Relaxed point defects in Sc3In2Cu5O10 (C2/m)

Each is one defect in a periodic cell, named by the atoms that it adds and removes. Nearby atoms may have rearranged, and its site needn't be the most stable one. Unless it was free, the lattice is the bulk crystal's, which may come from another functional.

Sc in place of one O atom (Cu20In8O39Sc13, charge +2, atomic moments summing to 0.7 μB), loosely relaxed in r2SCAN:
80
Lattice="-4.6931 -8.1349 5.7151 4.6931 -8.1349 -5.7151 11.2823 0 0.015" pbc="T T T"
O 12.194 -8.139 -4.693
O 9.536 -9.602 -4.41
O 9.56 -6.669 -4.383
Cu 6.333 -8.165 -3.322
Cu 3.81 -9.624 -2.959
Cu 3.803 -6.639 -2.955
Cu 6.495 -11.622 -2.855
Cu 12.185 -11.461 -2.885
Cu 12.238 -8.143 -2.867
Cu 12.206 -4.805 -2.881
Cu 6.502 -4.633 -2.858
Cu 9.847 -10.611 -2.78
Sc 8.895 -8.104 -2.832
Cu 9.878 -5.61 -2.765
O 6.761 -8.137 -1.311
O 9.331 -9.609 -1.172
O 9.331 -6.662 -1.182
O 9.408 -12.961 -1.078
O 0.901 -11.406 -1.085
O 3.714 -9.744 -1.14
O 0.929 -8.136 -1.059
O 3.714 -6.521 -1.136
O 0.903 -4.866 -1.08
O 9.403 -3.31 -1.078
O 0.916 -14.633 -1.019
O 6.488 -14.616 -1.038
O 6.581 -11.493 -1.042
O 6.58 -4.773 -1.045
O 0.907 -1.643 -1.028
O 6.488 -1.648 -1.046
O 3.741 -13.124 -0.92
O 3.73 -3.148 -0.919
In 5.662 -9.758 -0.183
In 5.664 -6.511 -0.184
Sc 2.814 -11.391 -0.096
Sc 2.813 -4.883 -0.086
In 8.427 -14.629 -0.026
Sc 5.601 -13.025 0.047
Sc 11.262 -13.005 0.019
Sc 8.441 -11.385 -0.032
In -0.009 -9.763 0.037
Sc 2.824 -8.137 -0.027
In -0.008 -6.514 0.037
Sc 8.435 -4.887 -0.027
Sc 11.26 -3.272 0.021
Sc 5.593 -3.237 0.039
In 8.423 -1.644 -0.029
Sc 8.436 -8.141 0.21
In 2.708 -14.687 0.373
In 2.695 -1.584 0.361
O 4.749 -8.135 0.9
O 10.369 -14.692 0.957
O 7.527 -12.953 1.016
O 1.764 -12.793 1.042
O 4.661 -11.371 0.976
O 1.942 -9.756 0.997
O 7.526 -9.783 1.018
O 1.94 -6.525 1.004
O 7.527 -6.496 1.021
O 4.664 -4.895 0.978
O 1.761 -3.481 1.045
O 7.515 -3.32 1.014
O 10.364 -1.589 0.952
O 10.25 -11.38 1.073
O 10.293 -8.137 1.141
O 10.248 -4.899 1.069
Cu 4.721 -8.134 2.726
Cu 4.692 -11.358 2.805
Cu 1.85 -9.807 2.829
Cu 1.841 -6.478 2.837
Cu 4.706 -4.896 2.805
Cu -1.009 -11.242 2.93
Cu 7.566 -9.783 2.866
Cu 7.566 -6.501 2.873
Cu -0.997 -5.042 2.928
Cu -1.048 -8.137 2.987
O 4.651 -8.133 4.548
O -0.994 -8.135 4.835
Sc 6.483 -8.139 5.462
Sc 0.928 -8.134 5.605

Sc in place of one O atom (Cu20In8O39Sc13, charge +4, atomic moments summing to 0.7 μB), loosely relaxed in r2SCAN:
80
Lattice="-4.6931 -8.1349 5.7151 4.6931 -8.1349 -5.7151 11.2823 0 0.015" pbc="T T T"
O 6.488 -8.254 -4.687
O 12.149 -8.25 -4.683
Cu 3.864 -6.448 -2.993
Cu 7.065 -5.627 -2.956
Cu 6.628 -11.408 -2.928
Cu 3.671 -9.812 -2.877
Cu 6.589 -8.145 -2.883
Cu 9.438 -6.516 -2.888
Cu 12.199 -4.791 -2.89
Cu 12.383 -11.493 -2.78
Cu 9.398 -9.706 -2.823
Cu 12.219 -8.342 -2.837
O 3.814 -6.431 -1.174
O 6.587 -4.69 -1.244
O 3.99 -3.262 -1.202
O 9.294 -13.026 -1.11
O 6.561 -11.409 -1.102
O 6.64 -8.113 -1.064
O 9.387 -6.53 -1.063
O 0.972 -4.863 -1.081
O 9.457 -3.319 -1.062
O 6.484 -1.797 -1.142
O 0.91 -1.688 -1.088
O 0.96 -14.632 -1.044
O 3.687 -12.997 -0.982
O 3.669 -9.761 -1.027
O 9.394 -9.77 -1.004
O 1.01 -8.273 -1
O 1.015 -11.51 -0.944
Sc 11.103 -13.086 -0.253
Sc 2.919 -7.976 -0.233
Sc 5.636 -13.031 -0.09
Sc 8.404 -11.394 -0.061
In 5.704 -6.46 -0.058
Sc 2.843 -4.841 -0.121
In 2.843 -1.634 -0.097
Sc 2.889 -11.346 -0.041
In 5.652 -9.763 -0.002
Sc 8.496 -8.151 0.03
In 0.034 -6.535 -0.02
Sc 8.537 -4.895 -0.031
Sc 0.022 -3.275 0.028
In 8.487 -1.677 -0.046
In 8.404 -14.69 0.052
In 0 -9.857 0.09
In 2.803 -14.64 0.194
Sc 5.682 -3.224 0.432
O 10.39 -14.661 0.932
O 2.006 -6.491 0.937
O 4.879 -14.674 1.013
O 7.461 -12.992 1
O 10.266 -11.571 1.011
O 4.695 -11.448 1.008
O 7.563 -9.777 1.013
O 4.656 -8.1 0.975
O 7.576 -6.461 1.003
O 4.674 -4.885 0.985
O 1.954 -3.31 0.953
O 10.388 -1.642 1.024
O 10.351 -8.152 1.069
O 10.337 -4.88 1.054
O 7.585 -3.331 1.093
O 4.716 -1.58 1.061
O 1.704 -10.336 1.487
Cu 2.31 -8.951 2.742
Cu -1.534 -11.547 2.788
Cu 4.744 -11.504 2.828
Cu 7.564 -9.905 2.828
Cu 4.608 -8.074 2.8
Cu 1.997 -6.521 2.77
Cu 7.639 -6.412 2.849
Cu 4.591 -4.929 2.8
Cu -0.949 -8.047 2.87
Cu -1.077 -4.888 2.883
Sc 1.081 -11.302 3.231
O 4.699 -8.144 4.618
O 1.856 -6.545 4.592
O -0.929 -8.078 4.689
Sc 6.596 -8.178 5.64
Sc 0.939 -8.138 5.635

Sc in place of one O atom (Cu20In8O39Sc13, charge -2, atomic moments summing to 0.8 μB), loosely relaxed in r2SCAN:
80
Lattice="-4.6931 -8.1349 5.7151 4.6931 -8.1349 -5.7151 11.2823 0 0.015" pbc="T T T"
Sc 4.599 -8.136 -5.579
O 12.145 -8.139 -4.665
O 9.629 -9.661 -4.456
O 9.633 -6.608 -4.449
Cu 6.441 -8.13 -3.513
Cu 12.16 -11.561 -2.875
Cu 4.42 -9.342 -2.873
Sc 9.169 -8.123 -2.884
Cu 12.149 -8.141 -2.854
Cu 4.445 -6.916 -2.866
Cu 12.159 -4.709 -2.874
Cu 6.424 -11.483 -2.84
Cu 9.854 -10.687 -2.819
Cu 9.828 -5.537 -2.814
Cu 6.418 -4.817 -2.848
O 7.542 -8.165 -1.905
O 3.528 -9.793 -1.17
O 9.471 -9.744 -1.159
O 3.514 -6.464 -1.174
O 9.458 -6.542 -1.171
O 9.377 -12.944 -1.105
O 12.16 -11.446 -1.065
O 12.15 -4.822 -1.061
O 9.364 -3.316 -1.102
O 0.849 -14.677 -0.998
O 6.512 -14.588 -1.034
O 6.555 -11.419 -1.023
O 12.114 -8.137 -1.049
O 6.551 -4.851 -1.029
O 6.511 -1.676 -1.037
O 0.846 -1.596 -0.993
O 3.723 -13.111 -0.922
O 3.709 -3.156 -0.919
In 5.591 -9.551 -0.2
In 5.582 -6.718 -0.211
Sc 2.784 -11.364 -0.086
Sc 2.743 -8.132 -0.123
Sc 2.777 -4.905 -0.077
In 8.422 -14.603 0.034
Sc 5.587 -12.964 0.041
Sc 11.233 -13.046 0.026
Sc 8.422 -11.353 -0.042
Sc 8.338 -8.147 0.002
Sc 8.415 -4.926 -0.042
Sc 5.581 -3.302 0.02
Sc 11.231 -3.23 0.029
In 8.42 -1.669 0.036
In -0.044 -9.791 0.071
In 11.23 -6.487 0.074
In 2.71 -14.716 0.322
In 2.703 -1.549 0.324
O 10.269 -14.566 1.035
O 7.491 -12.91 1.019
O 4.653 -11.309 0.95
O 1.858 -9.767 1.012
O 1.846 -6.507 1.014
O 7.617 -6.503 1.037
O 4.651 -4.949 0.952
O 7.477 -3.368 1.02
O 10.272 -1.711 1.04
O 1.74 -12.804 1.052
O 10.236 -11.428 1.097
O 7.643 -9.783 1.054
O 10.215 -8.138 1.069
O 10.222 -4.856 1.092
O 1.732 -3.467 1.06
O 4.317 -8.119 1.155
Cu 4.679 -11.308 2.782
Cu 1.865 -9.78 2.844
Cu 1.852 -6.493 2.847
Cu 4.684 -4.947 2.781
Cu -1.06 -11.263 2.936
Cu 7.622 -9.791 2.902
Cu -1.056 -8.138 2.897
Cu 4.428 -8.124 2.935
Cu 7.594 -6.503 2.891
Cu -1.057 -5.01 2.935
O -0.904 -8.137 4.715
O 4.669 -8.135 4.736
Sc 0.945 -8.13 5.552

Sc in place of one Cu atom (Cu19In8O40Sc13, charge +2), relaxed in r2SCAN:
80
Lattice="-4.6931 -8.1349 5.7151 4.6931 -8.1349 -5.7151 11.2823 0 0.015" pbc="T T T"
Sc 10.336 -8.113 -5.676
O 6.548 -8.135 -4.683
O 12.205 -8.119 -4.644
Cu 12.148 -11.372 -2.852
Cu 9.404 -9.866 -2.852
Cu 3.756 -9.688 -2.858
Cu 6.496 -8.139 -2.865
Cu 3.827 -7.159 -2.855
Cu 6.615 -4.825 -2.89
Sc 3.745 -4.482 -2.851
Cu 6.634 -11.383 -2.846
Cu 12.278 -8.145 -2.826
Cu 9.397 -6.424 -2.848
Cu 12.162 -4.807 -2.809
O 3.766 -3.399 -1.189
O 0.907 -14.651 -1.055
O 3.708 -6.343 -1.138
O 6.593 -4.811 -1.077
O 6.548 -14.626 -1.002
O 3.77 -12.953 -1.029
O 9.401 -12.938 -1.021
O 0.949 -11.363 -1.034
O 6.617 -11.408 -1.016
O 9.397 -9.785 -1.004
O 3.727 -9.733 -1.04
O 0.962 -8.131 -1.024
O 6.587 -8.115 -1.049
O 9.358 -6.473 -1.033
O 1.005 -4.812 -1.016
O 9.431 -3.274 -1.025
O 0.878 -1.594 -1.043
O 6.539 -1.588 -1.031
Sc 11.302 -13.004 -0.184
In 2.826 -1.638 -0.09
Sc 0.011 -16.247 0.014
In 2.828 -14.622 0.016
In 8.464 -14.601 0.033
Sc 5.632 -13 -0.018
Sc 2.827 -11.359 0
Sc 8.445 -11.353 0.017
In 5.637 -9.748 0.031
Sc 2.812 -8.111 -0.023
Sc 8.461 -8.115 -0.027
In 5.642 -6.465 -0.005
In 11.275 -6.484 0.003
Sc 8.471 -4.863 0.03
Sc 5.659 -3.217 -0.006
Sc 11.273 -3.222 0.017
In 8.464 -1.61 -0.013
In -0.009 -9.774 0.097
Sc 2.797 -4.873 0.201
O 1.816 -12.954 1.016
O 4.671 -11.415 1.04
O 1.945 -9.729 1.04
O 7.564 -9.728 1.043
O 4.649 -8.077 1.032
O 7.562 -6.493 1.019
O 4.7 -4.801 1.036
O 10.333 -4.822 1.046
O 7.484 -3.275 1.032
O 1.869 -3.235 1.037
O 4.709 -1.653 1.016
O 4.745 -14.61 1.051
O -0.877 -14.484 1.136
O 7.508 -12.947 1.093
O 10.293 -8.113 1.058
O 1.916 -6.524 1.055
O 10.376 -1.598 1.054
O -0.95 -11.543 1.191
Cu 7.547 -6.525 2.846
Cu 4.707 -11.421 2.865
Cu 1.965 -9.666 2.865
Cu 7.448 -9.683 2.862
Cu 4.707 -8.063 2.865
Cu -0.94 -8.03 2.859
Cu 1.882 -6.54 2.885
Cu -0.935 -4.864 2.859
Cu 4.706 -4.763 2.864
O -0.885 -8.111 4.676
O 4.76 -8.074 4.7

Sc in place of one Cu atom (Cu19In8O40Sc13, charge +1, atomic moments summing to 0.8 μB), loosely relaxed in r2SCAN:
80
Lattice="-4.6931 -8.1349 5.7151 4.6931 -8.1349 -5.7151 11.2823 0 0.015" pbc="T T T"
Sc 4.698 -8.104 -5.662
Sc 10.338 -8.113 -5.666
O 6.561 -8.139 -4.691
O 12.208 -8.126 -4.644
Cu 12.151 -11.363 -2.854
Cu 3.757 -9.726 -2.858
Cu 6.463 -8.143 -2.87
Cu 3.855 -7.258 -2.852
Cu 6.626 -4.802 -2.888
Sc 3.736 -4.498 -2.854
Cu 6.625 -11.378 -2.844
Cu 9.399 -9.855 -2.85
Cu 12.291 -8.174 -2.824
Cu 9.399 -6.418 -2.848
Cu 12.144 -4.79 -2.822
O 3.696 -6.332 -1.156
O 6.586 -8.118 -1.05
O 6.635 -4.811 -1.051
O 3.765 -3.378 -1.147
O 0.893 -14.655 -1.045
O 6.551 -14.637 -1.009
O 3.78 -12.948 -1.038
O 9.408 -12.938 -1.022
O 0.956 -11.358 -1.039
O 6.623 -11.394 -1.016
O 9.39 -9.779 -1.004
O 3.734 -9.746 -1.034
O 0.954 -8.141 -1.021
O 9.354 -6.474 -1.029
O 0.973 -4.819 -1.007
O 9.423 -3.276 -1.024
O 0.868 -1.579 -1.034
O 6.539 -1.581 -1.033
Sc 11.31 -12.991 -0.151
Sc 2.816 -8.104 -0.051
In 2.83 -1.643 -0.103
In 2.831 -14.617 0.009
Sc 5.64 -12.998 -0.024
Sc 2.828 -11.365 0.017
Sc 8.457 -11.36 0.047
In 5.641 -9.745 0.043
Sc 8.459 -8.112 -0.029
In 5.638 -6.451 -0.035
In 11.275 -6.481 0
Sc 8.464 -4.862 0.041
Sc 5.647 -3.225 -0.036
Sc 11.275 -3.229 -0.005
In 8.461 -1.612 -0.025
In 8.467 -14.591 0.051
In -0.01 -9.779 0.11
Sc 2.793 -4.861 0.174
O 4.749 -14.612 1.048
O 1.851 -12.959 0.994
O 4.679 -11.416 1.04
O 1.956 -9.718 1.036
O 7.565 -9.721 1.048
O 4.648 -8.062 1.027
O 1.924 -6.525 1.048
O 7.555 -6.502 1.028
O 4.696 -4.801 1.039
O 7.478 -3.263 1.033
O 1.86 -3.23 1.041
O 4.716 -1.651 1.019
O 10.365 -1.617 1.049
O 7.474 -12.951 1.06
O 10.292 -8.106 1.058
O 10.328 -4.817 1.05
O -0.883 -14.47 1.161
O 10.337 -11.519 1.164
Cu 4.706 -11.442 2.865
Cu 1.972 -9.682 2.862
Cu 7.454 -9.693 2.87
Cu -0.937 -8.03 2.858
Cu 4.705 -8.038 2.867
Cu 1.895 -6.544 2.879
Cu 7.517 -6.541 2.855
Cu -0.934 -4.838 2.857
Cu 4.706 -4.772 2.866
O -0.879 -8.105 4.674
O 4.763 -8.065 4.706

In in place of one O atom (Cu20In9O39Sc12, charge +1), loosely relaxed in r2SCAN:
80
Lattice="-4.6931 -8.1349 5.7151 4.6931 -8.1349 -5.7151 11.2823 0 0.015" pbc="T T T"
O 12.243 -8.137 -4.687
In 7.293 -8.402 -3.126
Cu 12.221 -11.463 -2.874
Cu 6.602 -11.311 -2.894
Cu 3.731 -9.895 -2.866
Cu 9.506 -9.836 -2.898
Cu 12.262 -8.142 -2.877
Cu 9.362 -6.556 -2.898
Cu 3.612 -6.226 -2.895
Cu 6.569 -4.919 -2.869
Cu 12.297 -4.815 -2.886
Cu 4.993 -7.978 -2.231
O 6.592 -14.626 -1.073
O 0.987 -11.447 -1.064
O 6.594 -11.405 -1.058
O 9.39 -9.765 -1.061
O 1.001 -8.136 -1.084
O 3.746 -6.499 -1.062
O 9.35 -6.517 -1.073
O 0.991 -4.813 -1.076
O 3.776 -3.263 -1.075
O 6.608 -1.645 -1.07
O 12.094 -1.622 -1.066
O 12.107 -14.65 -1.044
O 3.76 -13.037 -1.045
O 9.442 -12.968 -1.046
O 3.742 -9.774 -1.041
O 6.604 -4.877 -1.038
O 9.448 -3.295 -1.037
O 6.525 -8.107 -0.899
In 2.826 -1.531 -0.182
In 2.811 -14.768 -0.051
Sc 5.643 -13.043 -0.062
In 11.296 -6.478 -0.072
Sc 5.656 -3.237 -0.078
In 8.47 -14.61 -0.011
Sc 0.018 -13.013 -0.01
Sc 2.825 -11.445 -0.004
Sc 8.471 -11.394 -0.046
In 11.302 -9.789 -0.035
Sc 2.799 -8.141 0.021
Sc 8.479 -4.879 -0.037
Sc 2.824 -4.839 -0.002
Sc 0.016 -3.257 0.005
In 8.481 -1.664 0.018
In 5.644 -9.806 0.116
Sc 8.477 -8.131 0.051
In 5.654 -6.451 0.171
O 4.807 -14.665 1.005
O 10.38 -14.631 1.033
O 1.867 -13.024 1.019
O 7.503 -12.96 1.008
O 4.676 -11.483 1.033
O 10.323 -11.435 1.013
O 1.928 -9.787 0.998
O 7.614 -9.783 1.031
O 10.349 -8.125 0.953
O 1.924 -6.489 0.99
O 10.335 -4.855 1.023
O 4.667 -4.782 1.037
O 7.5 -3.321 1.017
O 1.881 -3.24 0.993
O 4.826 -1.63 0.984
O 4.615 -8.136 1.071
O 7.632 -6.487 1.058
O 10.408 -1.633 1.051
Cu -0.716 -8.084 2.724
Cu -0.954 -11.468 2.818
Cu 7.499 -9.803 2.839
Cu 1.928 -9.748 2.822
Cu 1.896 -6.544 2.817
Cu -0.955 -4.869 2.841
Cu 4.71 -11.451 2.858
Cu 4.621 -8.159 2.875
Cu 7.531 -6.466 2.866
Cu 4.715 -4.77 2.857
O -0.672 -8.122 4.505
O 4.739 -8.141 4.682
Sc 6.538 -8.131 5.633
Sc 1.026 -8.14 5.667

In in place of one O atom (Cu20In9O39Sc12, charge +3), loosely relaxed in r2SCAN:
80
Lattice="-4.6931 -8.1349 5.7151 4.6931 -8.1349 -5.7151 11.2823 0 0.015" pbc="T T T"
O 6.54 -8.178 -4.718
O 12.147 -8.154 -4.659
In 6.251 -5.446 -3.169
Cu 6.61 -11.418 -2.896
Cu 3.778 -9.802 -2.894
Cu 9.351 -9.779 -2.867
Cu 6.582 -8.189 -2.897
Cu 3.745 -6.504 -2.912
Cu 9.397 -6.504 -2.865
Cu 12.13 -4.816 -2.882
Cu 12.316 -11.547 -2.827
Cu 12.192 -8.138 -2.847
Cu 7.433 -3.399 -2.197
O 6.495 -14.675 -1.067
O 9.295 -12.984 -1.088
O 6.585 -11.427 -1.068
O 3.74 -9.727 -1.079
O 0.973 -8.159 -1.057
O 6.612 -8.098 -1.081
O 3.758 -6.512 -1.09
O 6.61 -4.855 -1.083
O 0.942 -4.847 -1.077
O 3.828 -3.324 -1.099
O 9.395 -3.308 -1.063
O 6.555 -1.662 -1.067
O 12.154 -1.647 -1.065
O 0.921 -14.631 -1.034
O 3.697 -12.972 -0.997
O 1.033 -11.53 -0.987
O 9.356 -9.792 -1.044
O 9.351 -6.492 -1.04
Sc 11.101 -13.05 -0.24
In 2.849 -14.707 -0.093
Sc 5.633 -13.036 -0.052
Sc 2.91 -11.262 -0.096
Sc 2.808 -4.885 -0.075
In 2.813 -1.685 -0.086
In 8.396 -14.662 -0.003
Sc 8.415 -11.375 0.021
In 5.668 -9.753 -0.032
In 11.283 -9.812 -0.018
Sc 2.816 -8.095 -0.018
Sc 8.487 -8.147 -0.035
In 11.287 -6.511 -0.011
Sc 0.013 -3.277 -0.007
Sc 5.624 -0.018 0.002
In 5.64 -6.519 0.076
Sc 8.491 -4.926 0.096
Sc 5.604 -3.256 0.087
In 8.469 -1.634 0.067
O 4.719 -14.657 1.02
O 10.366 -14.637 0.99
O 7.455 -12.989 1.012
O 10.329 -11.51 0.981
O 4.706 -11.426 1
O 1.928 -9.75 0.998
O 7.559 -9.75 1.016
O 4.656 -8.166 1.037
O 10.324 -8.162 1.014
O 1.936 -6.498 0.996
O 7.57 -6.538 1.046
O 4.653 -4.858 1.003
O 1.872 -3.313 0.991
O 4.708 -1.638 1.022
O 10.399 -1.645 1.023
O 10.333 -4.852 1.06
O 7.498 -3.315 1.052
Cu -0.881 -11.512 2.79
Cu 4.96 -11.412 2.813
Cu 7.445 -9.819 2.831
Cu 1.83 -9.503 2.811
Cu -0.873 -8.178 2.809
Cu 1.88 -6.574 2.822
Cu 4.589 -4.827 2.815
Cu 4.643 -8.159 2.86
Cu 7.588 -6.46 2.867
Cu -1.03 -4.83 2.875
O -0.888 -8.184 4.625
O 4.707 -8.142 4.679
Sc 6.57 -8.174 5.678

In in place of one O atom (Cu20In9O39Sc12, charge -1), loosely relaxed in r2SCAN:
80
Lattice="-4.6931 -8.1349 5.7151 4.6931 -8.1349 -5.7151 11.2823 0 0.015" pbc="T T T"
O 12.297 -8.14 -4.703
Cu 5.886 -6.451 -3.687
In 6.406 -8.749 -3.038
Cu 12.22 -11.414 -2.879
Cu 3.776 -9.781 -2.866
Cu 12.279 -8.138 -2.879
Cu 3.568 -6.55 -2.91
Cu 12.258 -4.879 -2.888
Cu 6.435 -11.593 -2.809
Cu 9.542 -9.757 -2.822
Cu 9.491 -6.551 -2.828
Cu 6.652 -4.389 -2.815
O 6.567 -14.636 -1.07
O 12.056 -14.589 -1.096
O 9.387 -12.926 -1.109
O 0.943 -11.395 -1.084
O 0.963 -8.156 -1.074
O 3.678 -6.544 -1.084
O 0.958 -4.869 -1.088
O 6.632 -1.661 -1.077
O 3.72 -13.099 -0.968
O 6.559 -11.455 -0.981
O 3.733 -9.79 -1.033
O 9.348 -9.754 -1.01
O 9.363 -6.544 -1.008
O 6.673 -4.804 -1.036
O 9.454 -3.341 -1.031
O 3.778 -3.25 -0.984
O 0.889 -1.656 -1.006
O 6.674 -8.239 -0.926
In 5.66 -6.528 -0.17
In 8.468 -14.616 -0.072
Sc 11.244 -12.972 -0.074
Sc 2.804 -11.426 -0.053
Sc 5.621 -13.074 0.012
Sc 8.438 -11.392 -0.009
In 11.275 -9.783 0.02
Sc 2.815 -8.156 -0.026
In 11.3 -6.505 -0.01
Sc 2.83 -4.905 -0.045
Sc 8.491 -4.905 0.035
Sc 0.039 -3.286 0.003
Sc 5.677 -3.26 -0.006
In 8.517 -1.662 -0.016
Sc 5.734 -0.038 -0.015
In 2.838 -14.855 0.068
In 5.631 -9.808 0.115
Sc 8.47 -8.153 0.092
In 2.87 -1.618 0.201
O 10.332 -14.601 0.984
O 7.51 -12.995 1.011
O 4.635 -11.483 1.047
O 1.923 -9.762 0.998
O 4.656 -8.109 1.013
O 10.35 -8.14 1.049
O 1.924 -6.546 1.006
O 7.538 -6.5 1.012
O 4.716 -4.9 0.952
O 7.554 -3.307 1.027
O 10.41 -1.635 1.026
O 4.902 -14.705 1.072
O 1.68 -12.727 1.088
O 10.273 -11.423 1.057
O 7.585 -9.819 1.104
O 10.329 -4.881 1.082
O 1.785 -3.549 1.066
O 5.011 -1.661 1.084
Cu 1.915 -9.816 2.819
Cu -0.752 -8.205 2.832
Cu 4.747 -8.074 2.821
Cu 1.863 -6.478 2.825
Cu 7.378 -6.429 2.817
Cu 4.752 -4.884 2.778
Cu 4.652 -11.522 2.868
Cu -0.974 -11.373 2.887
Cu 7.583 -9.86 2.918
Cu -0.909 -4.925 2.905
O -0.699 -8.223 4.622
O 4.79 -8.139 4.637
Sc 6.609 -8.115 5.626

In in place of one O atom (Cu20In9O39Sc12, charge -3), loosely relaxed in r2SCAN:
80
Lattice="-4.6931 -8.1349 5.7151 4.6931 -8.1349 -5.7151 11.2823 0 0.015" pbc="T T T"
O 12.242 -8.186 -4.733
In 5.919 -9.019 -3.195
Cu 6.661 -11.844 -2.957
Cu 3.313 -9.765 -3.017
Cu 4.351 -6.987 -2.989
Cu 12.228 -11.322 -2.89
Cu 12.185 -8.204 -2.895
Cu 12.083 -4.911 -2.9
Cu 9.529 -9.704 -2.79
Cu 9.671 -6.514 -2.759
Cu 6.397 -4.543 -2.795
Cu 7.142 -6.89 -2.731
O 3.404 -9.805 -1.183
O 3.778 -6.521 -1.155
O 9.389 -3.39 -1.171
O 9.439 -12.935 -1.075
O 6.778 -11.71 -1.131
O 12.174 -11.42 -1.075
O 0.909 -8.117 -1.073
O 12.184 -4.917 -1.102
O 6.487 -1.643 -1.093
O 12.098 -1.64 -1.09
O 9.374 -9.702 -0.963
O 6.903 -7.742 -1.015
O 6.595 -4.783 -0.984
O 3.745 -3.178 -0.986
O 1.009 -14.692 -0.86
O 3.709 -13.09 -0.923
O 9.453 -6.502 -0.919
In 5.684 -9.772 -0.491
Sc 2.821 -4.913 -0.216
In 8.417 -1.677 -0.182
In 8.435 -14.623 -0.053
Sc 5.647 -13.037 -0.055
Sc 2.836 -8.14 -0.15
Sc 11.269 -3.284 -0.105
Sc 11.266 -13.021 0.007
Sc 2.801 -11.384 -0.043
Sc 8.458 -11.388 0.009
In 0.011 -9.773 0.022
Sc 8.462 -4.895 0.026
Sc 5.613 -3.223 0.038
In 0.023 -6.497 0.114
In 5.645 -6.477 0.081
Sc 8.49 -8.113 0.167
In 2.758 -1.596 0.253
In 2.829 -14.645 0.531
O 10.284 -14.617 0.939
O 4.73 -11.353 0.86
O 4.7 -8.239 0.88
O 1.735 -3.615 0.942
O 10.232 -1.735 0.888
O 7.52 -12.973 1.021
O 7.474 -9.767 0.955
O 1.925 -9.703 1.008
O 1.991 -6.533 0.951
O 4.617 -4.837 0.999
O 7.51 -3.28 1.002
O 5.126 -14.628 1.119
O 1.672 -12.645 1.096
O 10.296 -11.411 1.086
O 10.294 -4.815 1.107
O 4.917 -1.62 1.102
O -0.915 -8.141 1.179
O 7.607 -6.438 1.211
Cu 4.806 -11.4 2.703
Cu 4.726 -8.271 2.711
Cu 1.834 -9.784 2.811
Cu 7.373 -9.777 2.794
Cu 1.971 -6.487 2.775
Cu 4.598 -4.782 2.826
Cu -0.899 -11.296 2.897
Cu -1.026 -4.949 2.941
Cu -0.975 -8.07 3.011
Cu 7.749 -6.51 3.04
O 4.718 -8.139 4.539
O 1.871 -6.556 4.59
O -0.937 -8.077 4.835
Sc 0.951 -8.124 5.707
Sc 6.497 -8.129 5.692

In in place of one O atom (Cu20In9O39Sc12, charge +2, atomic moments summing to 0.7 μB), loosely relaxed in r2SCAN:
80
Lattice="-4.6931 -8.1349 5.7151 4.6931 -8.1349 -5.7151 11.2823 0 0.015" pbc="T T T"
O 12.208 -8.138 -4.691
In 7.317 -8.313 -3.168
Cu 12.221 -11.463 -2.876
Cu 6.616 -11.329 -2.894
Cu 3.713 -9.9 -2.88
Cu 9.475 -9.83 -2.892
Cu 12.251 -8.137 -2.878
Cu 9.401 -6.524 -2.884
Cu 3.61 -6.243 -2.907
Cu 6.571 -4.894 -2.863
Cu 12.288 -4.815 -2.885
Cu 4.984 -7.997 -2.238
O 6.553 -14.637 -1.072
O 3.782 -12.989 -1.066
O 0.987 -11.446 -1.068
O 6.61 -11.398 -1.063
O 3.751 -9.766 -1.054
O 9.385 -9.759 -1.061
O 1.002 -8.137 -1.082
O 3.752 -6.512 -1.074
O 9.361 -6.522 -1.062
O 0.991 -4.816 -1.073
O 3.802 -3.32 -1.09
O 6.571 -1.638 -1.069
O 0.894 -14.687 -1.03
O 9.438 -12.973 -1.049
O 6.555 -8.124 -0.999
O 6.616 -4.881 -1.038
O 9.449 -3.289 -1.037
O 0.886 -1.578 -1.036
In 2.857 -1.641 -0.165
In 2.836 -14.657 -0.054
Sc 5.649 -13.019 -0.059
In 11.302 -6.491 -0.052
Sc 5.664 -3.258 -0.067
In 8.444 -14.608 -0.017
Sc 11.296 -13.011 -0.011
Sc 2.827 -11.417 -0.007
Sc 8.479 -11.389 -0.032
In 11.305 -9.784 -0.032
Sc 2.806 -8.145 0.02
Sc 2.828 -4.874 -0.005
Sc 8.486 -4.884 -0.029
Sc 0.015 -3.258 -0.01
In 8.458 -1.665 0.01
In 5.66 -9.808 0.101
Sc 8.491 -8.14 0.058
In 5.671 -6.461 0.14
O 4.787 -14.652 1.01
O 10.365 -14.629 1.019
O 1.866 -13.003 1.025
O 7.497 -12.956 1.008
O 4.676 -11.471 1.034
O 10.333 -11.437 1.005
O 1.936 -9.779 1
O 7.607 -9.773 1.049
O 4.655 -8.136 1.05
O 10.35 -8.135 0.997
O 1.933 -6.503 0.996
O 4.672 -4.803 1.033
O 10.345 -4.846 1.011
O 1.889 -3.252 0.995
O 7.498 -3.324 1.016
O 4.785 -1.642 0.987
O 10.393 -1.631 1.038
O 7.623 -6.506 1.058
Cu -0.935 -11.495 2.806
Cu 1.923 -9.741 2.823
Cu -0.83 -8.114 2.79
Cu 1.882 -6.562 2.819
Cu -0.933 -4.832 2.822
Cu 4.707 -11.448 2.858
Cu 7.545 -9.755 2.87
Cu 4.645 -8.144 2.862
Cu 7.575 -6.512 2.878
Cu 4.71 -4.786 2.853
O -0.827 -8.128 4.597
O 4.717 -8.139 4.674
Sc 6.497 -8.128 5.636
Sc 0.999 -8.14 5.665
